Relaxed structures: amorphous W53Ir30B10N7

A learned potential made each cell by melting and quenching, and DFT then relaxed it at 0 K.

A cell of the glass, with its volume free (B10Ir29N7W52), relaxed in r2SCAN:
98
Lattice="11.1576 0 0 0 11.1576 0 0 0 11.1576" pbc="T T T"
W 10.796 1.182 0.247
N 6.064 4.586 0.155
N 11.11 5.904 0.353
Ir 5.086 8.662 0.423
W 7.961 5.002 0.648
W 1.387 7.197 0.608
W 2.612 1.479 0.71
W 5.348 1.236 0.787
Ir 1.56 10.137 0.784
W 8.407 10.956 0.823
Ir 3.993 6.415 1.338
B 4.031 10.496 1.349
W 8.046 2.365 1.426
W 10.732 4.235 1.358
W 9.799 6.95 1.533
B 10.713 10.434 1.699
B 0.86 2.415 1.753
Ir 2.361 4.091 1.766
W 6.726 7.211 1.844
N 6.928 0.728 2.015
B 4.072 2.623 2.142
W 5.775 4.205 2.213
N 8.928 4.025 2.257
Ir 3.289 8.872 2.453
W 6.111 10.071 2.466
Ir 9.111 9.309 2.655
W 0.697 8.504 2.926
W 1.193 0.447 2.977
Ir 9.84 0.864 3.028
Ir 3.789 0.554 3.124
B 3.235 5.533 3.145
W 8.024 5.526 3.435
W 0.934 5.87 3.414
W 5.973 1.929 3.466
Ir 0.626 3.142 3.737
Ir 5.253 6.114 3.889
B 4.754 8.643 4.04
W 8.759 2.975 4.107
W 6.982 8.219 4.194
W 3.588 3.624 4.274
W 9.706 7.31 4.41
W 8.087 10.867 4.556
W 2.942 7.101 4.764
W 10.812 10.096 4.815
W 2.74 9.726 4.93
Ir 5.373 10.641 5.082
W 6.091 3.946 5.245
W 10.311 4.833 5.235
Ir 1.962 1.077 5.334
N 8.082 4.593 5.343
W 10.608 1.895 5.845
Ir 7.19 1.582 5.913
Ir 1.74 4.929 5.85
N 2.834 2.855 5.96
W 0.684 7.606 5.958
W 7.18 6.282 6.197
W 4.552 1.786 6.29
Ir 8.433 8.781 6.253
W 5.339 8.318 6.357
Ir 4.531 5.747 6.6
W 9.424 11.039 6.884
W 8.578 3.589 7.108
W 1.05 10.324 7.054
Ir 9.561 6.476 7.185
Ir 2.888 8.162 7.36
W 6.565 10.616 7.493
Ir 10.972 4.19 7.647
W 3.755 10.8 7.555
W 1.895 2.51 7.711
Ir 5.681 3.543 7.864
B 5.854 6.661 8.08
W 10.448 8.613 8.24
W 1.073 6.409 8.376
Ir 7.749 1.578 8.478
W 10.5 1.664 8.604
W 7.614 8.098 8.582
W 3.524 4.771 8.727
N 1.572 4.282 8.767
Ir 7.704 5.399 8.912
W 4.994 8.747 8.981
B 11.026 10.621 9.035
W 4.122 1.817 9.239
Ir 1.623 0.637 9.51
W 1.643 9.074 9.507
Ir 8.912 10.494 9.467
Ir 3.207 7.06 9.941
Ir 9.458 3.603 9.997
W 9.9 6.436 9.98
Ir 6.355 10.738 10.109
W 6.792 2.876 10.333
W 5.798 6.4 10.389
Ir 3.747 10.629 10.413
B 8.776 1.538 10.463
W 1.213 3.271 10.497
W 4.277 3.787 11.052
B 2.679 5.322 11.128
Ir 7.931 8.402 11.101
W 10.478 9.071 11.109

A cell of the glass, with its volume free (B10Ir31N7W54), relaxed in r2SCAN:
102
Lattice="11.3614 0 0 0 11.3614 0 0 0 11.3614" pbc="T T T"
W 3.264 4.738 0.054
W 6.324 5.962 0.093
Ir 11.115 9.447 0.327
Ir 5.438 3.149 0.513
W 0.762 4.135 0.849
W 2.571 2.054 0.893
W 11.047 6.8 0.997
W 4.824 0.572 1.063
N 0.379 1.996 1.238
W 7.561 1.488 1.343
W 8.17 7.509 1.444
Ir 6.741 10.054 1.352
W 1.922 10.509 1.531
W 9.746 3.096 1.669
B 3.089 8.52 1.74
W 10.468 0.342 1.815
W 5.363 7.694 1.944
Ir 7.381 4.535 2.006
Ir 4.653 5.158 2.104
B 9.333 5.562 2.101
Ir 1.982 6.76 2.218
B 8.411 11.002 2.253
Ir 0.069 8.788 2.832
Ir 4.487 9.982 2.795
N 2.797 2.606 2.858
W 5.352 2.682 3.037
W 0.7 2.344 3.191
Ir 11.162 5.035 3.165
B 7.544 2.601 3.293
N 8.447 8.34 3.252
W 3.074 0.745 3.402
W 2.476 4.484 3.368
W 6.559 0.274 3.746
N 5.747 7.137 3.823
W 9.273 1.337 4.096
W 9.377 6.863 4.108
W 6.672 8.868 4.12
W 2.325 9.133 4.126
W 9.207 10.056 4.085
W 0.556 11.181 4.111
Ir 8.874 4.12 4.269
W 3.863 6.858 4.396
W 6.807 5.587 4.564
B 0.889 3.842 4.846
Ir 4.645 4.38 4.88
W 0.782 7.008 4.855
B 11.206 9.19 4.925
Ir 4.501 1.72 5.292
W 4.667 10.474 5.32
W 6.928 2.611 5.434
Ir 0.327 1.963 5.835
W 10.658 4.993 5.943
Ir 2.436 0.153 5.967
Ir 2.233 5.047 5.953
Ir 7.699 7.367 6.34
Ir 10.106 8.108 6.326
W 7.477 0.058 6.393
W 10.121 11.057 6.368
Ir 5.33 8.454 6.533
Ir 1.142 9.354 6.615
W 9.379 2.403 6.685
Ir 8.016 4.706 6.805
W 2.984 7.556 6.807
W 2.557 2.478 7.189
Ir 4.88 3.446 7.235
W 5.488 5.887 7.152
Ir 5.235 0.802 7.639
W 0.639 6.727 7.694
Ir 0.524 3.971 7.89
B 3.211 11.273 8.115
W 0.921 0.298 8.245
W 7.142 2.536 8.245
B 6.629 8.107 8.179
W 8.565 9.48 8.204
B 10.113 7.655 8.444
N 10.293 10.738 8.366
W 2.974 5.109 8.49
W 5.178 9.927 8.623
W 9.751 5.481 8.687
Ir 2.625 9.217 8.822
W 9.185 0.959 9.016
Ir 7.353 6.297 9.031
W 0.003 9.256 9.174
W 4.534 7.244 9.271
Ir 5.427 4.546 9.54
Ir 1.909 2.695 9.748
W 4.448 2.155 9.753
W 0.775 5.531 10.096
Ir 10.453 3.29 10.181
N 2.782 6.33 10.23
Ir 2.857 0.14 10.306
W 6.494 0.282 10.276
Ir 9.311 7.883 10.402
W 6.841 8.688 10.399
W 7.816 3.101 10.628
W 0.304 0.783 10.869
W 1.944 8.013 11.061
B 9.41 1.514 11.234
Ir 8.951 5.375 11.243
N 5.23 7.646 11.174
W 8.83 10.562 11.181
W 4.246 9.468 11.352

A cell of the glass, with its volume free (B10Ir29N7W52), relaxed in r2SCAN:
98
Lattice="11.1567 0 0 0 11.1567 0 0 0 11.1567" pbc="T T T"
W 1.02 4.092 0.189
Ir 7.364 4.699 0.167
B 8.707 9.873 0.219
Ir 6.956 2.134 0.305
W 7.569 7.824 0.42
W 10.355 8.222 0.449
Ir 2.249 8.92 0.477
Ir 4.567 1.104 0.791
Ir 2.99 6.216 0.8
W 6.703 10.455 1.009
B 2.515 2.423 1.082
W 4.536 3.82 1.121
B 3.779 10.345 1.245
Ir 1.931 0.301 1.406
W 4.801 8.196 1.378
W 8.909 0.687 1.694
N 0.728 8.232 1.795
W 0.518 6.13 1.867
B 8.554 9.381 1.953
W 8.595 3.487 2.121
N 0.372 4.074 2.184
W 6.286 5.725 2.314
W 0.022 2.075 2.39
W 8.861 6.122 2.391
W 11.005 9.993 2.553
W 2.322 4.111 2.678
Ir 6.402 2.392 2.943
W 2.401 8.154 2.986
Ir 5.053 10.783 3.018
W 6.734 8.312 3.127
N 1.799 10.193 3.1
Ir 3.961 5.964 3.203
Ir 3.654 1.831 3.252
N 4.505 8.879 3.469
B 10.159 0.527 3.706
B 10.644 6.616 3.718
Ir 9.276 8.384 3.723
W 7.791 10.757 3.852
W 10.569 4.309 4.016
W 1.241 0.418 4.39
W 8.847 2.049 4.434
W 4.805 3.869 4.491
W 7.511 4.428 4.462
W 1.578 6.185 4.611
Ir 0.458 8.528 4.863
W 2.058 2.888 5.019
Ir 6.061 6.52 4.957
W 5.465 9.547 5.229
W 6.175 1.36 5.33
W 3.689 0.451 5.574
Ir 3.05 8.521 5.601
W 9.876 10.595 5.63
W 9.929 6.524 5.737
Ir 3.739 5.874 5.92
Ir 7.807 8.358 6.058
Ir 10.887 2.09 6.154
B 7.722 6.138 6.263
W 9.063 4.109 6.56
W 0.789 4.621 6.592
W 1.327 10.176 6.643
W 3.729 3.467 7.046
Ir 6.36 4.604 6.996
Ir 8.325 1.366 7.051
W 5.304 7.628 7.286
Ir 10.452 8.537 7.334
B 6.488 2.486 7.495
W 6.922 10.471 7.486
W 2.008 7.194 7.625
Ir 4.19 9.855 7.685
Ir 4.732 1.276 7.813
W 1.903 1.554 7.773
B 7.179 8.329 8.135
Ir 10.567 0.284 8.252
W 10.628 6.011 8.346
N 2.273 10.648 8.346
W 10.659 3.042 8.519
Ir 4.271 5.638 8.479
N 9.137 4.801 8.739
Ir 1.872 4.549 8.907
W 7.457 6.342 9.009
W 8.062 3.123 9.081
W 8.89 9.069 9.214
W 0.908 9.264 9.249
W 5.59 3.592 9.441
W 3.5 7.931 9.655
W 5.852 0.406 9.822
Ir 5.874 8.971 9.817
Ir 8.469 0.488 9.979
W 3.366 2.507 9.986
W 3.217 10.83 10.038
N 9.014 7.229 10.131
Ir 1.062 6.792 10.239
W 0.991 1.707 10.388
B 3.568 4.788 10.411
W 5.423 6.215 10.776
W 10.806 10.784 11.024
Ir 9.756 2.689 11.11
W 9.763 5.537 11.094

A cell of the glass, with its volume free (B10Ir31N7W54), relaxed in r2SCAN:
102
Lattice="11.3296 0 0 0 11.3296 0 0 0 11.3296" pbc="T T T"
Ir 8.361 1.185 0.076
W 10.516 2.589 0.212
W 6.377 9.627 0.208
W 1.392 0.68 0.428
B 7.309 5.065 0.388
Ir 6.4 3.041 0.62
Ir 9.589 5.132 0.667
W 9.021 10.056 0.823
W 4.756 5.223 0.874
W 10.893 7.366 0.949
Ir 2.377 6.166 1.4
W 8.007 7.372 1.399
W 2.321 8.701 1.365
N 3.153 1.095 1.571
W 2.634 3.143 1.597
W 4.32 10.464 1.648
W 5.237 7.604 1.996
W 6.57 0.883 2.162
Ir 8.803 3.085 2.278
W 0.305 4.395 2.414
Ir 0.046 1.85 2.453
W 0.184 10.273 2.473
Ir 7.013 5.121 2.57
W 9.125 0.407 2.847
Ir 4.892 3.611 2.891
W 6.946 9.769 2.995
Ir 9.653 8.579 3.072
W 2.207 0.609 3.228
W 9.527 5.746 3.232
B 3.254 7.375 3.251
W 0.648 7.295 3.37
N 5.399 1.761 3.577
W 2.717 4.934 3.691
Ir 2.624 9.513 3.823
W 7.348 7.465 4.09
W 5.14 5.823 4.339
W 4.792 11.195 4.298
B 7.411 0.165 4.406
W 7.104 2.582 4.502
Ir 1.508 2.814 4.63
Ir 4.841 8.432 4.605
Ir 11.081 0.541 4.749
W 9.832 3.178 4.683
W 3.992 2.26 5.005
Ir 0.31 5.288 5.046
W 9.161 9.999 5.149
Ir 7.768 5.163 5.319
Ir 2.558 6.935 5.306
W 0.497 9.24 5.281
W 9.713 7.171 5.484
W 6.649 9.883 5.863
N 5.748 2.924 6.048
B 2.65 8.996 6.027
W 2.077 0.294 6.081
W 8.702 1.072 6.06
Ir 6.167 7.23 6.565
Ir 11.313 2.323 6.755
B 10.337 8.85 6.838
W 5.852 0.959 6.868
N 3.76 1.603 6.892
Ir 4.288 9.98 6.871
W 5.221 4.869 7.019
W 1.602 4.374 7.099
W 7.452 3.401 7.228
W 9.854 4.883 7.207
W 0.578 7.006 7.236
W 10.976 11.048 7.348
Ir 8.261 8.773 7.465
N 3.498 4.102 7.657
W 3.686 7.302 7.719
B 3.592 0.413 7.783
N 7.647 1.287 7.822
B 9.711 7.173 7.773
Ir 1.79 9.399 7.917
W 7.728 6.127 8.214
N 2.074 6.15 8.337
W 9.429 1.9 8.643
W 4.021 2.481 8.735
W 5.972 8.598 8.823
Ir 1.751 0.58 8.873
Ir 10.684 8.865 8.927
B 3.753 9.176 8.91
Ir 11.289 3.725 9.032
Ir 5.143 11.04 9.206
W 7.846 10.609 9.404
W 6.616 1.898 9.55
W 3.439 5.17 9.515
W 6.055 4.495 9.635
Ir 10.352 6.214 9.59
B 0.365 1.791 9.788
W 8.591 4.056 9.904
W 1.561 7.492 9.891
Ir 10.49 0.076 10.017
W 8.575 8.236 10.262
Ir 2.14 2.86 10.382
Ir 2.871 10.132 10.546
Ir 6.431 6.811 10.701
W 4.085 7.757 10.817
B 4.283 3.448 11.017
W 0.81 5 11.134
W 4.347 1.142 11.263
Ir 0.334 9.556 11.285

A cell of the glass, with its volume free (B10Ir29N7W52), relaxed in r2SCAN:
98
Lattice="11.2299 0 0 0 11.2299 0 0 0 11.2299" pbc="T T T"
Ir 6.766 7.397 0.071
W 0.01 0.897 0.426
W 5.5 5.174 0.4
B 10.9 8.216 0.513
B 4.525 9.704 0.536
Ir 6.897 2.664 0.573
W 1.591 9.789 0.63
N 9.808 4.048 0.936
W 2.58 5.245 0.935
W 8.218 5.263 0.975
W 8.627 0.428 1.091
W 5.49 0.548 1.257
W 2.461 1.495 1.289
W 4.12 7.643 1.359
W 9.021 7.577 1.78
W 6.389 9.197 1.872
W 4.686 2.878 2.079
W 1.37 7.607 2.083
W 10.534 9.724 2.181
N 7.08 11.059 2.232
W 10.838 5.228 2.296
W 8.966 2.857 2.415
Ir 0.394 2.572 2.492
B 10.277 0.82 2.631
W 3.545 10.067 2.576
Ir 6.69 4.085 2.926
W 6.416 6.731 2.902
Ir 4.112 5.289 2.962
N 3.089 8.167 3.12
Ir 1.093 0.003 3.339
Ir 4.008 1.044 3.634
W 2.431 3.32 3.627
W 8.421 0.184 3.806
Ir 10.728 7.623 3.902
Ir 8.749 5.85 3.961
B 5.856 8.683 4.022
Ir 1.591 5.863 4.1
Ir 8.095 8.638 4.063
Ir 10.721 4.097 4.656
W 4.145 7.172 4.702
W 10.502 1.62 4.805
B 2.672 10.844 4.833
W 1.875 8.731 4.868
N 7.146 1.027 5.035
W 7.799 2.894 4.998
W 4.727 3.443 4.969
W 10.184 9.974 5.041
Ir 6.416 5.325 5.222
Ir 4.595 9.914 5.225
B 0.419 6.938 5.72
Ir 2.704 1.611 5.783
W 5.401 1.146 6.046
W 2.114 4.161 6.055
W 6.523 7.824 6.089
W 9.428 7.513 6.228
B 8.189 9.49 6.336
W 0.852 11.18 6.327
W 8.549 0.56 6.674
Ir 2.222 6.654 6.804
W 4.406 5.282 7
Ir 11.04 5.286 7.009
Ir 9.402 3.13 7.099
W 8.171 5.444 7.062
W 0.666 2.508 7.386
W 6.421 3.373 7.366
W 4.24 8.372 7.391
W 6.381 10.225 7.491
Ir 1.679 9.102 7.558
N 6.844 1.217 7.695
W 3.641 2.856 7.832
W 10.006 9.853 7.797
W 3.525 11.062 7.898
W 11.111 7.513 8.415
W 7.971 8.239 8.541
Ir 6.066 6.28 8.745
Ir 10.393 1.083 8.817
W 1.711 4.633 8.815
W 5.337 1.297 9.065
W 10.136 4.909 9.366
B 8.072 5.964 9.354
W 7.918 0.806 9.488
W 3.529 6.329 9.513
W 1.134 10.652 9.466
Ir 7.462 3.979 9.597
B 5.432 8.069 9.56
W 1.797 1.96 9.752
Ir 3.442 8.9 9.928
Ir 6.123 9.926 10.259
Ir 9.347 7.161 10.495
W 9.92 9.816 10.537
N 3.74 4.736 10.631
Ir 3.616 0.134 10.661
W 9.387 2.641 10.688
N 8.03 10.534 10.697
Ir 4.145 2.785 10.768
Ir 0.602 6.445 10.871
Ir 0.575 3.787 11.184
B 2.405 7.486 11.184

A cell of the glass, with its volume free (B10Ir31N7W54), relaxed in r2SCAN:
102
Lattice="11.3178 0 0 0 11.3178 0 0 0 11.3178" pbc="T T T"
W 8.465 10.164 0.009
W 4.757 0.651 0.18
W 3.581 7.499 0.241
Ir 9.764 1.302 0.297
W 7.231 1.882 0.302
B 5.311 3.19 0.444
W 10.723 6.091 0.811
W 1.934 1.099 1.036
W 11.171 10.459 0.953
B 7.581 8.476 1.21
W 9.325 3.683 1.337
Ir 5.087 5.425 1.345
W 2.215 5.483 1.294
W 7.705 6.121 1.404
W 3.582 9.85 1.398
Ir 9.721 8.218 1.559
W 3.498 3.13 1.733
N 9.25 11.038 1.688
W 5.577 7.938 2.141
W 1.202 8.22 2.078
W 6.884 10.92 2.075
W 0.638 3.617 2.174
W 6.688 3.59 2.4
N 7.28 1.585 2.548
N 10.409 4.984 2.533
W 10.899 1.353 2.608
Ir 4.129 0.485 2.923
Ir 1.519 10.717 3.041
W 3.25 7.021 3.177
Ir 7.845 8.363 3.45
W 10.033 10.047 3.612
Ir 2.054 1.967 3.737
Ir 6.53 5.967 3.745
W 0.334 6.081 3.655
W 8.768 2.435 3.893
Ir 2.391 4.652 4.008
W 8.974 5.013 4.031
Ir 4.55 3.01 4.192
B 7.807 10.377 4.155
N 10.06 0.72 4.322
W 5.665 9.945 4.301
W 6.346 1.279 4.399
B 5.202 7.631 4.353
W 3.219 9.323 4.397
W 0.769 8.665 4.791
W 9.705 7.502 5.047
W 0.224 3.016 5.257
W 0.55 0.224 5.37
W 4.687 5.382 5.433
W 3.611 0.869 5.625
W 6.971 3.922 5.619
N 0.44 6.768 5.707
W 8.698 0.375 5.8
W 2.529 6.783 5.977
W 7.665 9.19 6.086
W 2.661 3.465 6.278
Ir 7.248 6.521 6.267
B 4.294 10.268 6.255
Ir 9.227 3.018 6.43
Ir 10.256 9.666 6.433
W 10.374 5.397 6.499
W 5.081 8.249 6.485
Ir 6.104 0.013 6.704
N 0.771 4.258 6.761
Ir 5.129 2.657 6.903
N 4.254 6.476 7.104
Ir 2.553 9.426 7.082
Ir 1.56 1.12 7.474
W 0.567 7.515 7.728
W 9.107 7.425 7.842
W 10.059 0.854 7.988
W 7.558 2.063 8.123
W 5.572 5.12 8.134
Ir 8.087 4.837 8.165
W 4.032 0.639 8.33
W 0.041 3.078 8.265
B 3.724 3.596 8.369
W 1.853 5.03 8.431
Ir 8.775 9.873 8.648
Ir 0.353 10.028 8.55
W 3.375 7.368 8.675
W 6.456 8.647 8.664
B 2.153 10.89 9.105
Ir 10.455 5.633 9.397
Ir 6.531 11.302 9.506
Ir 5.459 2.597 9.599
Ir 4.101 9.836 9.587
B 8.599 0.69 9.721
Ir 9.296 3.244 9.95
B 10.218 10.993 10.032
Ir 0.66 0.975 10.057
Ir 2.927 2.281 10.15
Ir 5.636 6.717 10.243
W 10.643 8.435 10.248
W 3.692 4.757 10.423
Ir 1.376 6.778 10.394
W 8.249 7.37 10.367
W 6.927 4.502 10.744
Ir 1.756 9.424 10.834
W 0.855 3.81 10.859
B 9.033 5.197 10.954
Ir 5.935 9.314 11.312
